Relaxed structures from a DFT study of these cases, among others:
- the etch reaction ZrF4(s) + 2 Hacac(g) → ZrF2(acac)2(g) + 2 HF(g) of bulk ZrF4 (C2/c)
- the added Zr atom (originally bonded to 6 F) carrying 1 acac (the surface has 1 F fewer) on β-ZrF4(100) with one added ZrF4 unit
- the reaction Zr(acac)* + F* + Sn(acac)2(g) → Zr(acac)2* + SnF(acac)(g) at the added Zr atom (originally bonded to 6 F) on β-ZrF4(100) with one added ZrF4 unit
- the reaction Zr* + 4 F* + 2 Hacac(g) → ZrF2(acac)2(g) + 2 HF(g) at the added Zr atom (originally bonded to 6 F) on β-ZrF4(100) with one added ZrF4 unit
- the reaction Zr* + 4 F* + 2 Sn(acac)2(g) → ZrF2(acac)2(g) + 2 SnF(acac)(g) at the added Zr atom (originally bonded to 6 F) on β-ZrF4(100) with one added ZrF4 unit
- the reaction Zr(acac)* + F* + Hacac(g) → Zr(acac)2* + HF(g) at the added Zr atom (originally bonded to 6 F) on β-ZrF4(100) with one added ZrF4 unit
- the reaction Zr(acac)2* + 2 F* → ZrF2(acac)2(g) at the added Zr atom (originally bonded to 6 F) on β-ZrF4(100) with one added ZrF4 unit
- the reaction Zr* + 4 F* → ZrF4(g) at the added Zr atom (originally bonded to 6 F) on β-ZrF4(100) with one added ZrF4 unit

They can include metastable forms and reference structures, such as a clean host or a free molecule. Learned potentials proposed many of the starting structures, and made any amorphous part.

A slab (C10F130H14O4Zr33), relaxed in r2SCAN+rVV10 with the first 54 atoms held:
191
Lattice="12.5928 0 0 3.1541 12.1914 0 0 0 35" pbc="T T F"
F 8.293 0.229 6.013
F 3.203 1.425 6
F 3.574 6.325 6.014
F 11.076 7.521 6
F 10.513 4.226 6.604
F 6.764 6.041 6.618
F 5.794 10.322 6.604
F 14.638 12.137 6.617
F 1.495 4.386 6.896
F 9.369 10.482 6.896
F 5.878 0.895 7.079
F 13.751 6.991 7.079
F 4.005 3.724 7.285
F 11.879 9.819 7.285
Zr 4.113 1.719 7.613
Zr 2.83 5.574 7.57
Zr 11.987 7.815 7.613
Zr 10.704 11.67 7.57
F 10.845 2.102 8.087
F 6.126 8.197 8.088
F 8.74 5.354 8.188
F 4.021 11.45 8.188
F 11.486 5.972 8.32
F 6.767 12.068 8.32
F 4.787 5.819 8.4
F 12.66 11.915 8.4
Zr 11.532 0.152 8.48
Zr 10.416 4.125 8.471
Zr 6.812 6.248 8.48
Zr 5.697 10.221 8.471
F 7.436 0.999 9.049
F 2.662 2.151 9
F 2.717 7.094 9.049
F 10.536 8.247 9.001
F 0.376 1.393 9.327
F 5.309 2.244 9.284
F 8.855 3.015 9.265
F 12.305 3.808 9.312
F 6.688 4.335 9.289
F 8.249 7.488 9.327
F 13.182 8.34 9.285
F 4.135 9.111 9.265
F 7.586 9.904 9.312
F 14.561 10.431 9.289
F 2.225 4.56 9.396
F 10.1 10.656 9.396
F 10.72 0.757 10.428
Zr 7.088 2.545 10.386
Zr 1.327 2.974 10.4
F 10.132 5.055 10.414
F 6.001 6.853 10.428
Zr 2.369 8.641 10.386
Zr 9.201 9.069 10.4
F 5.413 11.15 10.414
F 6.211 0.956 11.435
F 1.822 1.187 11.441
F 14.062 7.05 11.438
F 8.642 1.643 11.491
F 3.086 3.33 11.502
F 8.032 4.048 11.47
F 13.382 4.647 11.523
F 9.7 7.29 11.452
F 3.912 7.736 11.503
F 10.984 9.458 11.463
F 3.309 10.149 11.473
F 8.683 10.745 11.536
F 12.279 2.455 11.562
F 5.629 3.489 11.561
F 7.555 8.559 11.555
F 13.502 9.553 11.561
Zr 4.663 11.489 12.342
F 12.208 0.091 12.388
Zr 10.6 1.461 12.372
F 10.295 3.486 12.396
Zr 9.378 5.383 12.358
F 7.489 6.184 12.363
Zr 5.891 7.561 12.356
F 5.565 9.582 12.383
F 12.961 11.774 12.747
F 5.087 5.696 12.761
F 11.395 5.693 12.758
F 6.661 11.798 12.751
F 4.596 1.792 13.122
F 2.685 5.155 13.111
Zr 13.401 5.978 13.138
Zr 4.313 3.819 13.18
F 12.498 7.89 13.233
Zr 12.158 9.915 13.179
F 10.559 11.298 13.154
Zr 8.677 12.094 13.156
F 2.224 7.325 13.932
F 10.437 8.927 13.872
F 1.515 0.676 13.953
F 6.875 1.297 13.96
F 9.29 1.765 13.992
F 13.098 4.025 13.998
F 9.385 6.722 13.963
F 4.604 7.893 14.006
F 7.085 7.967 14.047
F 14.155 9.754 14.022
F 8.273 10.181 13.988
F 11.801 1.885 14.071
F 2.698 2.837 14.088
F 6.208 3.658 14.113
F 8.639 4.288 14.056
F 3.958 10.431 14.072
F 4.838 0.247 15.109
Zr 0.979 2.325 15.122
F 4.143 4.635 15.108
F 12.764 6.222 15.095
Zr 8.841 8.454 15.084
Zr 3.08 8.797 15.07
F 12.044 10.569 15.111
Zr 7.818 2.689 15.169
F 9.738 10.113 16.02
F 12.755 0.656 16.135
F 8.128 6.784 16.139
F 13.919 8.24 16.108
F 8.104 0.814 16.171
F 9.594 2.982 16.217
F 3.523 7.042 16.248
F 10.544 7.693 16.158
F 4.823 9.219 16.233
F 2.567 1.463 16.268
F 6.045 2.25 16.274
F 1.881 3.931 16.25
F 7.456 9.169 16.42
F 12.181 3.062 16.466
F 7.478 4.251 16.531
F 15.222 10.245 16.515
Zr 12.363 7.2 17.006
Zr 4.487 1.137 17.053
Zr 3.366 5.133 17.06
F 11.385 5.387 17.077
F 6.741 11.457 17.12
F 13.259 11.786 17.064
F 5.428 5.461 17.197
Zr 11.149 11.136 17.191
F 4.042 3.177 17.412
F 12.166 9.321 17.378
F 14.067 6.08 17.47
F 9.292 12.162 17.514
Zr 15.117 11.852 17.796
Zr 7.377 5.879 17.881
Zr 5.949 9.7 17.875
Zr 10.732 3.522 17.957
F 6.23 7.63 18.003
F 4.489 11.342 18.042
F 9.217 4.957 18.223
F 11.745 1.552 18.417
F 9.997 9.783 18.5
F 8.635 7.388 18.666
F 4.171 1.066 18.929
F 9.409 2.487 18.861
F 3.458 5.295 18.94
F 12.016 7.225 18.876
F 11.555 11.796 18.913
F 7.513 9.829 19.107
F 4.78 9.228 19.317
F 11.81 4.079 19.428
F 14.73 11.021 19.456
F 6.832 5.233 19.571
Zr 9.228 8.8 20.148
O 11.119 9.263 20.88
H 13.85 9.512 20.939
O 9.833 7 21.017
H 5.062 7.221 21.09
O 7.46 8.094 21.108
H 4.601 0.681 21.309
H 10.764 4.52 21.391
O 8.761 10.39 21.382
C 12.018 8.696 21.595
C 6.478 8.694 21.653
C 10.798 6.596 21.758
C 7.645 10.842 21.848
C 13.246 9.499 21.85
C 5.283 7.852 21.951
C 6.511 10.055 21.996
C 11.884 7.401 22.089
H 12.976 10.535 22.054
C 4.499 0.091 22.225
C 10.689 5.193 22.247
H 4.414 8.453 22.207
H 5.625 10.5 22.425
H 3.59 0.388 22.742
H 9.705 5.043 22.693
H 12.675 6.988 22.697
H 13.84 9.085 22.663
H 5.374 0.305 22.84
H 5.525 7.187 22.786
H 11.471 4.946 22.961

A slab (C10F130H14O4Zr33), relaxed in r2SCAN+rVV10 with the first 54 atoms held:
191
Lattice="12.5928 0 0 3.1541 12.1914 0 0 0 35" pbc="T T F"
F 8.293 0.229 6.013
F 3.203 1.425 6
F 3.574 6.325 6.014
F 11.076 7.521 6
F 10.513 4.226 6.604
F 6.764 6.041 6.618
F 5.794 10.322 6.604
F 14.638 12.137 6.617
F 1.495 4.386 6.896
F 9.369 10.482 6.896
F 5.878 0.895 7.079
F 13.751 6.991 7.079
F 4.005 3.724 7.285
F 11.879 9.819 7.285
Zr 4.113 1.719 7.613
Zr 2.83 5.574 7.57
Zr 11.987 7.815 7.613
Zr 10.704 11.67 7.57
F 10.845 2.102 8.087
F 6.126 8.197 8.088
F 8.74 5.354 8.188
F 4.021 11.45 8.188
F 11.486 5.972 8.32
F 6.767 12.068 8.32
F 4.787 5.819 8.4
F 12.66 11.915 8.4
Zr 11.532 0.152 8.48
Zr 10.416 4.125 8.471
Zr 6.812 6.248 8.48
Zr 5.697 10.221 8.471
F 7.436 0.999 9.049
F 2.662 2.151 9
F 2.717 7.094 9.049
F 10.536 8.247 9.001
F 0.376 1.393 9.327
F 5.309 2.244 9.284
F 8.855 3.015 9.265
F 12.305 3.808 9.312
F 6.688 4.335 9.289
F 8.249 7.488 9.327
F 13.182 8.34 9.285
F 4.135 9.111 9.265
F 7.586 9.904 9.312
F 14.561 10.431 9.289
F 2.225 4.56 9.396
F 10.1 10.656 9.396
F 10.72 0.757 10.428
Zr 7.088 2.545 10.386
Zr 1.327 2.974 10.4
F 10.132 5.055 10.414
F 6.001 6.853 10.428
Zr 2.369 8.641 10.386
Zr 9.201 9.069 10.4
F 5.413 11.15 10.414
F 6.189 0.97 11.446
F 10.999 9.449 11.441
F 1.838 1.188 11.455
F 8.638 1.63 11.481
F 3.103 3.343 11.475
F 5.618 3.491 11.548
F 8.036 4.037 11.465
F 14.072 7.068 11.457
F 9.714 7.303 11.451
F 3.928 7.744 11.515
F 13.504 9.584 11.546
F 3.316 10.14 11.479
F 8.677 10.738 11.543
F 12.293 2.448 11.57
F 13.4 4.633 11.557
F 7.557 8.556 11.557
Zr 9.388 5.397 12.329
F 7.493 6.178 12.325
F 12.224 0.09 12.363
Zr 10.61 1.468 12.359
F 10.308 3.489 12.362
Zr 5.896 7.558 12.378
F 5.582 9.585 12.405
Zr 4.667 11.478 12.351
F 5.08 5.702 12.791
F 11.39 5.697 12.76
F 6.673 11.792 12.78
F 12.992 11.786 12.755
F 2.675 5.169 13.148
Zr 12.173 9.922 13.134
F 10.588 11.329 13.064
F 4.602 1.792 13.185
Zr 4.287 3.813 13.156
Zr 13.385 5.99 13.199
F 12.475 7.899 13.199
Zr 8.688 12.089 13.165
F 2.223 7.372 13.931
F 10.463 9.005 13.892
F 1.5 0.623 13.978
F 6.888 1.279 13.984
F 9.292 1.808 13.952
F 2.613 2.812 13.984
F 6.224 3.671 14.037
F 13.051 4.023 14.041
F 8.659 4.336 13.992
F 9.375 6.735 13.961
F 8.365 10.196 14.037
F 11.796 1.836 14.09
F 4.633 7.922 14.057
F 7.14 7.915 14.052
F 14.096 9.747 14.067
F 3.935 10.401 14.087
Zr 0.974 2.299 15.116
Zr 7.827 2.768 15.09
F 4.109 4.509 15.103
F 12.786 6.25 15.119
Zr 8.906 8.42 15.118
Zr 3.068 8.795 15.13
F 12.013 10.739 15.059
F 4.904 0.212 15.157
F 10.696 7.665 15.959
F 8.208 0.977 16.15
F 9.583 3.133 16.142
F 0.265 0.673 16.234
F 2.681 1.405 16.2
F 3.5 6.994 16.196
F 13.918 8.251 16.194
F 7.352 9.218 16.227
F 6.083 2.316 16.267
F 1.878 3.789 16.267
F 7.45 4.39 16.321
F 9.762 10.007 16.271
F 8.295 6.905 16.414
F 4.735 9.205 16.442
F 12.13 3.064 16.465
F 15.154 10.34 16.466
Zr 3.303 5.107 17.038
Zr 11.246 11.284 16.984
Zr 4.551 1.185 17.061
F 5.36 5.447 17.087
F 13.302 11.935 17.121
Zr 12.346 7.286 17.219
F 14.039 5.948 17.337
F 12.076 9.439 17.309
F 6.266 0.013 17.444
F 4.031 3.175 17.444
F 11.465 5.44 17.373
F 6.857 11.472 17.352
Zr 7.247 5.746 17.885
F 6.155 7.57 17.929
Zr 6.146 9.641 17.92
Zr 15.184 11.831 17.866
Zr 10.704 3.482 17.959
F 4.494 11.16 18.14
F 9.139 4.855 18.178
F 11.828 1.539 18.473
F 10.529 7.753 18.494
F 9.363 2.299 18.663
F 8.044 9.395 18.728
F 3.46 5.34 18.905
F 13.093 7.637 18.924
F 11.452 11.423 18.86
F 4.436 1.155 18.954
F 6.662 4.585 19.267
F 8.121 6.919 19.278
F 14.662 10.997 19.486
F 11.536 3.962 19.598
F 5.529 9.413 19.705
Zr 9.443 8.393 20.159
H 6.902 0.931 20.36
O 9.477 10.43 20.636
H 9 3.827 21.038
O 11.319 8.642 20.98
H 13.915 8.871 21.011
O 9.756 6.585 21.212
C 6.666 0.462 21.32
C 10.262 11.233 21.255
H 5.585 0.519 21.443
O 7.887 8.445 21.536
C 12.006 9.567 21.547
C 8.92 5.797 21.769
H 5.258 8.272 21.814
C 11.494 10.839 21.777
C 9.345 4.375 21.923
C 13.397 9.19 21.918
H 10.429 4.302 21.951
H 7.18 1.012 22.107
C 7.201 7.513 22.103
C 7.655 6.206 22.212
H 12.12 11.579 22.252
H 13.938 10.012 22.382
C 5.879 7.931 22.647
H 13.37 8.327 22.587
H 7.02 5.475 22.691
H 8.89 3.911 22.797
H 5.377 7.126 23.178
H 6.016 8.79 23.306

A slab (C10F130H14O4Zr33), relaxed in r2SCAN+rVV10 with the first 54 atoms held:
191
Lattice="12.5928 0 0 3.1541 12.1914 0 0 0 35" pbc="T T F"
F 8.293 0.229 6.013
F 3.203 1.425 6
F 3.574 6.325 6.014
F 11.076 7.521 6
F 10.513 4.226 6.604
F 6.764 6.041 6.618
F 5.794 10.322 6.604
F 14.638 12.137 6.617
F 1.495 4.386 6.896
F 9.369 10.482 6.896
F 5.878 0.895 7.079
F 13.751 6.991 7.079
F 4.005 3.724 7.285
F 11.879 9.819 7.285
Zr 4.113 1.719 7.613
Zr 2.83 5.574 7.57
Zr 11.987 7.815 7.613
Zr 10.704 11.67 7.57
F 10.845 2.102 8.087
F 6.126 8.197 8.088
F 8.74 5.354 8.188
F 4.021 11.45 8.188
F 11.486 5.972 8.32
F 6.767 12.068 8.32
F 4.787 5.819 8.4
F 12.66 11.915 8.4
Zr 11.532 0.152 8.48
Zr 10.416 4.125 8.471
Zr 6.812 6.248 8.48
Zr 5.697 10.221 8.471
F 7.436 0.999 9.049
F 2.662 2.151 9
F 2.717 7.094 9.049
F 10.536 8.247 9.001
F 0.376 1.393 9.327
F 5.309 2.244 9.284
F 8.855 3.015 9.265
F 12.305 3.808 9.312
F 6.688 4.335 9.289
F 8.249 7.488 9.327
F 13.182 8.34 9.285
F 4.135 9.111 9.265
F 7.586 9.904 9.312
F 14.561 10.431 9.289
F 2.225 4.56 9.396
F 10.1 10.656 9.396
F 10.72 0.757 10.428
Zr 7.088 2.545 10.386
Zr 1.327 2.974 10.4
F 10.132 5.055 10.414
F 6.001 6.853 10.428
Zr 2.369 8.641 10.386
Zr 9.201 9.069 10.4
F 5.413 11.15 10.414
F 6.216 0.952 11.431
F 1.821 1.186 11.441
F 14.06 7.05 11.44
F 8.643 1.645 11.495
F 3.085 3.325 11.504
F 8.031 4.049 11.472
F 13.379 4.648 11.518
F 9.697 7.287 11.452
F 3.908 7.736 11.503
F 7.553 8.558 11.549
F 10.982 9.457 11.466
F 3.307 10.152 11.473
F 8.683 10.743 11.54
F 12.279 2.455 11.563
F 5.631 3.491 11.56
F 13.5 9.549 11.561
Zr 4.663 11.49 12.342
F 12.208 0.092 12.392
Zr 10.601 1.46 12.373
F 10.294 3.485 12.399
Zr 9.378 5.382 12.361
F 7.486 6.184 12.373
Zr 5.889 7.562 12.354
F 5.56 9.581 12.375
F 12.96 11.772 12.749
F 5.085 5.697 12.756
F 11.397 5.691 12.759
F 6.66 11.793 12.753
F 4.595 1.79 13.104
F 2.685 5.151 13.096
Zr 13.404 5.977 13.134
Zr 4.316 3.819 13.178
F 12.499 7.889 13.243
Zr 12.157 9.913 13.185
F 10.56 11.299 13.162
Zr 8.677 12.097 13.155
F 2.227 7.314 13.946
F 10.426 8.926 13.869
F 1.518 0.684 13.954
F 6.874 1.301 13.956
F 9.296 1.758 14.002
F 13.111 4.017 13.991
F 9.383 6.721 13.959
F 4.603 7.897 14.008
F 7.082 7.998 14.03
F 14.167 9.753 14.011
F 8.276 10.194 14
F 11.801 1.887 14.075
F 2.72 2.836 14.112
F 6.198 3.651 14.126
F 8.644 4.275 14.068
F 3.966 10.438 14.074
F 4.827 0.259 15.104
Zr 0.979 2.324 15.127
F 4.138 4.674 15.094
F 12.762 6.208 15.091
Zr 8.831 8.461 15.082
Zr 3.082 8.805 15.072
F 12.048 10.536 15.117
Zr 7.824 2.673 15.179
F 9.741 10.099 16.035
F 12.748 0.652 16.142
F 8.041 6.755 16.055
F 13.9 8.25 16.099
F 8.093 0.78 16.164
F 1.887 3.941 16.245
F 10.516 7.667 16.15
F 4.822 9.242 16.245
F 2.552 1.467 16.289
F 6.056 2.243 16.287
F 9.582 2.929 16.273
F 3.526 7.07 16.261
F 7.464 9.175 16.436
F 12.189 3.059 16.475
F 7.491 4.243 16.529
F 15.211 10.246 16.516
Zr 3.372 5.15 17.037
Zr 12.353 7.189 16.985
Zr 4.481 1.14 17.052
F 11.37 5.371 17.052
F 6.729 11.466 17.143
F 13.238 11.752 17.091
F 5.439 5.477 17.169
Zr 11.129 11.123 17.227
F 4.054 3.196 17.387
F 12.123 9.293 17.402
F 14.077 6.085 17.45
F 9.276 12.158 17.513
Zr 7.407 5.905 17.832
Zr 15.106 11.845 17.803
Zr 5.948 9.7 17.905
Zr 10.745 3.53 17.982
F 6.233 7.636 17.975
F 4.473 11.328 18.064
F 9.219 4.968 18.226
F 11.709 1.549 18.413
F 8.719 7.421 18.453
F 9.957 9.821 18.551
F 4.189 1.126 18.928
F 3.484 5.291 18.928
F 12.049 7.158 18.855
F 11.528 11.837 18.931
F 9.435 2.564 18.985
F 7.488 9.876 19.163
F 4.787 9.207 19.345
F 11.863 4.103 19.412
F 14.712 11.027 19.465
O 6.79 5.201 19.566
H 4.832 3.46 20.011
Zr 9.15 8.724 20.133
C 6.079 5.045 20.648
O 7.277 7.679 20.602
H 13.907 9.04 20.702
H 6.328 2.95 20.776
C 5.518 3.682 20.832
O 11.115 9.083 20.763
O 9.706 6.89 20.968
H 10.093 4.41 21.34
C 12.014 8.462 21.423
C 5.861 6.068 21.544
C 6.431 7.367 21.478
C 10.702 6.423 21.636
C 13.306 9.179 21.606
F 8.686 9.844 21.612
H 13.135 10.249 21.704
H 4.99 3.579 21.776
C 11.84 7.165 21.913
H 5.344 9.098 21.93
C 10.539 5.022 22.123
H 11.484 4.585 22.439
H 5.199 5.857 22.371
H 12.649 6.7 22.457
C 6.001 8.404 22.464
H 13.87 8.792 22.452
H 6.861 8.981 22.801
H 9.845 5.026 22.969
H 5.457 7.979 23.305

A slab (C10F130H14O4Zr33), relaxed in r2SCAN+rVV10 with the first 54 atoms held:
191
Lattice="12.5928 0 0 3.1541 12.1914 0 0 0 35" pbc="T T F"
F 8.293 0.229 6.013
F 3.203 1.425 6
F 3.574 6.325 6.014
F 11.076 7.521 6
F 10.513 4.226 6.604
F 6.764 6.041 6.618
F 5.794 10.322 6.604
F 14.638 12.137 6.617
F 1.495 4.386 6.896
F 9.369 10.482 6.896
F 5.878 0.895 7.079
F 13.751 6.991 7.079
F 4.005 3.724 7.285
F 11.879 9.819 7.285
Zr 4.113 1.719 7.613
Zr 2.83 5.574 7.57
Zr 11.987 7.815 7.613
Zr 10.704 11.67 7.57
F 10.845 2.102 8.087
F 6.126 8.197 8.088
F 8.74 5.354 8.188
F 4.021 11.45 8.188
F 11.486 5.972 8.32
F 6.767 12.068 8.32
F 4.787 5.819 8.4
F 12.66 11.915 8.4
Zr 11.532 0.152 8.48
Zr 10.416 4.125 8.471
Zr 6.812 6.248 8.48
Zr 5.697 10.221 8.471
F 7.436 0.999 9.049
F 2.662 2.151 9
F 2.717 7.094 9.049
F 10.536 8.247 9.001
F 0.376 1.393 9.327
F 5.309 2.244 9.284
F 8.855 3.015 9.265
F 12.305 3.808 9.312
F 6.688 4.335 9.289
F 8.249 7.488 9.327
F 13.182 8.34 9.285
F 4.135 9.111 9.265
F 7.586 9.904 9.312
F 14.561 10.431 9.289
F 2.225 4.56 9.396
F 10.1 10.656 9.396
F 10.72 0.757 10.428
Zr 7.088 2.545 10.386
Zr 1.327 2.974 10.4
F 10.132 5.055 10.414
F 6.001 6.853 10.428
Zr 2.369 8.641 10.386
Zr 9.201 9.069 10.4
F 5.413 11.15 10.414
F 6.204 0.954 11.428
F 1.821 1.186 11.442
F 14.061 7.051 11.435
F 8.64 1.641 11.493
F 3.088 3.328 11.499
F 8.033 4.047 11.473
F 13.381 4.646 11.523
F 9.702 7.291 11.452
F 3.912 7.736 11.505
F 10.987 9.461 11.459
F 3.309 10.147 11.475
F 8.685 10.744 11.535
F 12.28 2.454 11.564
F 5.631 3.486 11.565
F 7.556 8.557 11.555
F 13.501 9.557 11.556
Zr 4.663 11.49 12.344
F 12.207 0.089 12.387
Zr 10.602 1.462 12.372
F 10.296 3.486 12.394
Zr 9.38 5.384 12.358
F 7.49 6.183 12.364
Zr 5.89 7.56 12.355
F 5.566 9.582 12.382
F 6.662 11.799 12.75
F 5.086 5.697 12.761
F 11.396 5.693 12.757
F 12.959 11.775 12.752
F 4.589 1.792 13.128
F 2.685 5.156 13.102
Zr 13.403 5.978 13.138
Zr 4.31 3.819 13.181
F 12.497 7.89 13.227
Zr 12.16 9.912 13.169
F 10.558 11.3 13.16
Zr 8.677 12.098 13.153
F 6.875 1.317 13.93
F 2.231 7.326 13.924
F 10.433 8.929 13.864
F 1.511 0.675 13.956
F 9.298 1.771 13.997
F 13.094 4.027 14.002
F 9.386 6.725 13.962
F 4.614 7.896 14.014
F 7.085 7.966 14.045
F 14.154 9.749 14.019
F 8.265 10.18 13.978
F 11.802 1.878 14.076
F 2.687 2.841 14.083
F 6.203 3.666 14.12
F 8.652 4.285 14.064
F 3.964 10.429 14.076
F 4.857 0.239 15.11
Zr 0.975 2.324 15.13
F 4.132 4.635 15.105
F 12.767 6.227 15.09
Zr 8.835 8.463 15.077
Zr 3.086 8.797 15.074
F 12.037 10.555 15.106
Zr 7.817 2.686 15.165
F 9.725 10.12 16.007
F 8.075 0.783 16.119
F 8.133 6.79 16.127
F 13.939 8.226 16.104
F 0.183 0.66 16.163
F 3.531 7.032 16.243
F 10.547 7.71 16.161
F 2.582 1.465 16.257
F 6.06 2.248 16.286
F 9.559 2.927 16.28
F 1.87 3.927 16.258
F 4.802 9.223 16.281
F 7.449 9.172 16.423
F 12.165 3.055 16.47
F 7.482 4.268 16.511
F 15.201 10.258 16.495
Zr 12.368 7.206 17.004
F 13.254 11.805 17.003
Zr 4.494 1.134 17.058
Zr 3.359 5.129 17.061
F 11.399 5.384 17.067
Zr 11.157 11.123 17.147
F 5.427 5.449 17.195
F 6.709 11.471 17.15
F 4.045 3.177 17.396
F 12.22 9.336 17.358
F 14.068 6.081 17.473
F 9.289 12.138 17.509
Zr 7.366 5.898 17.849
Zr 15.086 11.845 17.794
Zr 5.956 9.703 17.917
Zr 10.732 3.551 17.981
F 6.188 7.625 17.992
F 4.442 11.297 18.084
F 9.229 5.018 18.186
F 11.659 1.544 18.412
F 10.098 9.753 18.486
F 8.566 7.434 18.676
F 11.561 11.883 18.842
F 4.219 1.099 18.934
F 3.46 5.283 18.939
F 12.005 7.231 18.862
F 9.396 2.614 18.993
F 7.566 9.837 19.089
F 11.847 4.079 19.421
F 4.9 9.253 19.445
F 14.614 11 19.425
F 6.889 5.19 19.545
Zr 9.239 8.858 20.168
H 7.181 1.356 20.511
H 8.92 4.163 20.95
H 13.708 9.024 20.897
O 9.258 10.831 20.923
O 9.503 6.936 21.01
O 11.093 8.967 21.025
H 5.617 1.036 21.286
C 10.175 11.621 21.328
C 6.69 0.883 21.368
O 7.611 8.707 21.448
C 11.875 9.883 21.496
C 8.787 6.129 21.689
C 11.459 11.186 21.687
C 9.294 4.732 21.808
H 10.381 4.719 21.761
H 5.019 8.345 21.799
C 13.257 9.427 21.806
H 12.174 11.918 22.034
C 7.018 7.763 22.098
H 13.88 10.232 22.188
H 7.088 1.354 22.268
C 7.565 6.501 22.266
H 13.21 8.609 22.529
C 5.677 8.119 22.642
H 8.932 4.247 22.713
H 7.003 5.757 22.811
H 5.248 7.319 23.239
H 5.757 9.032 23.234

A molecule (C10F2H14O4Zr), relaxed in r2SCAN+rVV10:
31
C10F2H14O4Zr
Zr 1.323 1.006 1.008
F 2.081 0.638 2.737
F 2.224 2.641 0.544
O 2.579 -0.15 -0.222
C 2.504 -1.288 -0.806
C 3.62 -1.599 -1.751
C 1.478 -2.202 -0.586
C 0.449 -1.997 0.346
C -0.566 -3.071 0.593
O 0.32 -0.937 1.03
H 4.568 -1.545 -1.212
H 3.654 -0.829 -2.524
H 3.515 -2.578 -2.211
H 1.507 -3.141 -1.12
H -0.527 -3.358 1.645
H -0.409 -3.949 -0.03
H -1.564 -2.666 0.413
O -0.453 1.767 1.842
C -1.661 1.93 1.448
C -2.629 2.356 2.504
C -2.075 1.748 0.131
C -1.197 1.425 -0.915
C -1.705 1.34 -2.322
O 0.041 1.207 -0.753
H -3.637 2.487 2.119
H -2.281 3.291 2.949
H -2.633 1.611 3.302
H -3.115 1.919 -0.105
H -1.469 0.354 -2.727
H -1.17 2.068 -2.935
H -2.775 1.52 -2.394
